Relaxed surfaces of Cu2Al2Te3S (C2)

Miller indices refer to the conventional cell with roughly a = 13.0 Å, b = 5.9 Å, c = 5.9 Å, beta = 116.4°. A slab's termination, or an adsorbate's site, needn't be the most stable one. Unless it was free, the lattice is the bulk crystal's, which may come from another functional.

A (110) slab (6 Al, 6 Cu, 3 S and 9 Te atoms), relaxed in r2SCAN+rVV10 with the first 10 atoms held:
24
Lattice="5.8358 0 0 -2.8444 6.4693 0 0 0 29.0342" pbc="T T F"
Te 2.991 1.94 11.505
Cu 4.59 0.054 12.33
Te 0.178 4.532 12.769
Cu 1.393 2.4 13.512
S 0.073 0.627 14.112
Al -1.441 5.296 14.66
Te 2.961 3.231 15.373
Al 4.58 1.257 15.885
Te 0.147 5.789 16.704
Cu 1.745 3.903 17.529
Te 2.7 0.729 7.168
Cu 4.417 2.19 8.063
Cu 0.975 5.433 8.595
S 0.163 3.321 9.003
Al 1.538 1.438 9.359
Te 2.97 5.896 10.115
Al -1.288 3.891 10.708
Te 0.169 1.889 17.981
Cu -1.297 6.322 18.8
S 3.188 4.494 19.191
Al 4.38 2.618 19.92
Al 1.281 4.891 20.307
Te 2.935 0.631 20.811
Te 0.173 3.201 21.828

A (110) slab (6 Al, 6 Cu, 3 S and 9 Te atoms), relaxed in r2SCAN+rVV10 with the first 10 atoms held:
24
Lattice="5.8358 0 0 -2.8444 6.4693 0 0 0 29.2594" pbc="T T F"
Cu 1.393 5.02 11.73
S 0.073 3.247 12.33
Al 1.403 1.447 12.878
Te 2.961 5.852 13.591
Al -1.256 3.877 14.102
Te 2.991 1.94 14.922
Cu 4.59 0.054 15.747
Te 0.178 4.532 16.186
Cu 1.393 2.4 16.93
S 0.073 0.627 17.529
S 0.078 5.791 7.344
Te -0.113 1.891 8.094
Al 0.995 4.148 8.431
Al 1.569 0.088 8.919
Te 3.096 4.526 9.842
Cu -1.068 2.616 10.395
Te 3.035 0.726 10.994
Al -1.464 5.301 18.064
Te 3.024 3.145 18.768
Al 4.751 1.243 19.459
Te 0.255 5.705 20.023
Cu 1.168 3.282 20.433
Cu 1.463 0.761 20.979
Te -0.399 1.978 21.874

A (001) slab (6 Al, 6 Cu, 3 S and 9 Te atoms), relaxed in r2SCAN+rVV10 with the first 10 atoms held:
24
Lattice="5.8226 0 0 2.9113 6.4395 0 0 0 29.57" pbc="T T F"
Cu 5.827 4.462 11.969
Te 4.203 6.408 12.366
Al 2.637 2.059 13.141
S 7.161 3.867 13.733
Al 2.637 5.675 14.325
Te 4.203 1.326 15.1
Cu 5.827 3.271 15.497
Te 4.241 5.156 16.351
Cu 2.916 0.601 17.204
Te 1.292 2.546 17.601
Te 4.085 3.938 7.026
S 1.277 1.399 8.429
Al 4.976 5.771 8.524
Al 2.678 3.092 9.009
Te 7.124 5.194 9.872
Cu 5.872 0.687 10.209
Te 4.237 2.579 11.107
Al 2.68 4.602 18.391
S 4.301 0.018 18.906
Al 5.62 1.776 19.642
Cu 2.595 0.024 20.332
Te 4.362 4.004 20.326
Cu 2.64 2.505 21.153
Te 0.879 1.046 21.884

A (11-1) slab (6 Al, 6 Cu, 3 S and 9 Te atoms), relaxed in r2SCAN+rVV10 with the first 8 atoms held:
24
Lattice="7.067 0 0 -2.3194 6.7395 0 0 0 24.7924" pbc="T T F"
Cu 1.769 0.119 11.259
S 1.775 2.409 11.283
Al 3.958 3.145 11.252
Te 4.146 5.774 11.278
Al 0.663 3.164 13.154
Te 0.64 5.774 13.264
Te 5.271 2.332 13.359
Cu 3.082 6.51 13.541
Te 1.688 2.591 6.772
S 4.136 5.951 7.3
Cu 3.737 3.75 7.666
Al 1.269 0.352 7.854
Te 5.319 2.435 9.145
Al 2.922 6.577 9.084
Cu 0.844 2.843 9.191
Te 0.537 5.6 9.225
Te 1.851 2.343 15.306
S 4.188 5.623 15.367
Al -0.735 6.456 15.407
Cu 4.343 3.25 15.609
Al 5.023 0.132 16.54
Cu 0.093 3.403 16.727
Te 0.57 5.737 17.527
Te 5.247 2.296 17.816
